Relaxed surfaces of Hf3BN2 (Cmcm)

Miller indices refer to the conventional cell with roughly a = 3.2 Å, b = 28.4 Å, c = 3.2 Å. A slab's termination, or an adsorbate's site, needn't be the most stable one. Unless it was free, the lattice is the bulk crystal's, which may come from another functional.

A (010) slab with N added as an adsorbate (B8Hf24N17), relaxed in RPBE with the first 32 atoms held:
49
Lattice="0 6.6313 0 -6.4317 -3.3157 0 0 0 26.7018" pbc="T T F"
N -4.02 0 6.228
N -0.804 0 6.228
N -4.02 3.316 6.228
N -0.804 3.316 6.228
Hf -5.628 -1.658 6.382
Hf -5.628 1.658 6.382
Hf -2.412 1.658 6.382
Hf -2.412 4.973 6.382
N -5.628 -1.658 8.457
N -5.628 1.658 8.457
N -2.412 1.658 8.457
N -2.412 4.973 8.457
Hf -4.02 0 8.596
Hf -0.804 0 8.596
Hf -4.02 3.316 8.596
Hf -0.804 3.316 8.596
Hf -5.628 -1.658 10.736
Hf -5.628 1.658 10.736
Hf -2.412 1.658 10.736
Hf -2.412 4.973 10.736
B -4.02 0 11.635
B -0.804 0 11.635
B -4.02 3.316 11.635
B -0.804 3.316 11.635
B -5.628 0 12.566
B -2.412 0 12.566
B -5.628 3.316 12.566
B -2.412 3.316 12.566
Hf -4.02 -1.658 13.466
Hf -4.02 1.658 13.466
Hf -0.804 1.658 13.466
Hf -0.804 4.973 13.466
Hf -2.412 0 15.65
Hf -2.412 3.316 15.65
Hf -5.628 -0.045 15.652
N -4.011 1.658 15.725
Hf -5.628 3.361 15.652
N -0.813 4.973 15.725
N -4.024 -1.658 15.79
N -0.8 1.658 15.79
N -5.628 0.207 17.783
Hf -4.009 1.658 17.811
N -5.628 3.109 17.783
Hf -0.815 4.973 17.811
N -2.412 0 17.994
N -2.412 3.316 17.994
Hf -4.132 -1.658 18.13
Hf -0.692 1.658 18.13
N -5.628 -1.658 19.473

A (010) slab with N added as an adsorbate (B8Hf24N17), relaxed in RPBE with the first 32 atoms held:
49
Lattice="0 6.6313 0 -6.4317 -3.3157 0 0 0 26.7018" pbc="T T F"
N -4.02 0 6.228
N -0.804 0 6.228
N -4.02 3.316 6.228
N -0.804 3.316 6.228
Hf -5.628 -1.658 6.382
Hf -5.628 1.658 6.382
Hf -2.412 1.658 6.382
Hf -2.412 4.973 6.382
N -5.628 -1.658 8.457
N -5.628 1.658 8.457
N -2.412 1.658 8.457
N -2.412 4.973 8.457
Hf -4.02 0 8.596
Hf -0.804 0 8.596
Hf -4.02 3.316 8.596
Hf -0.804 3.316 8.596
Hf -5.628 -1.658 10.736
Hf -5.628 1.658 10.736
Hf -2.412 1.658 10.736
Hf -2.412 4.973 10.736
B -4.02 0 11.635
B -0.804 0 11.635
B -4.02 3.316 11.635
B -0.804 3.316 11.635
B -5.628 0 12.566
B -2.412 0 12.566
B -5.628 3.316 12.566
B -2.412 3.316 12.566
Hf -4.02 -1.658 13.466
Hf -4.02 1.658 13.466
Hf -0.804 1.658 13.466
Hf -0.804 4.973 13.466
Hf -5.628 0.007 15.597
Hf -2.42 0.004 15.608
Hf -5.628 3.282 15.62
Hf -2.404 3.319 15.608
N -4.023 -1.66 15.731
N -0.801 1.656 15.731
N -4.012 1.656 15.755
N -0.812 4.971 15.755
Hf -4.001 -1.604 17.802
Hf -0.823 1.712 17.802
N -5.628 -0.101 17.891
Hf -4.048 1.644 17.907
Hf -0.776 4.96 17.907
N -2.412 0.02 17.968
N -2.412 3.336 17.968
N -5.628 3.476 17.981
N -5.628 2.438 19.087
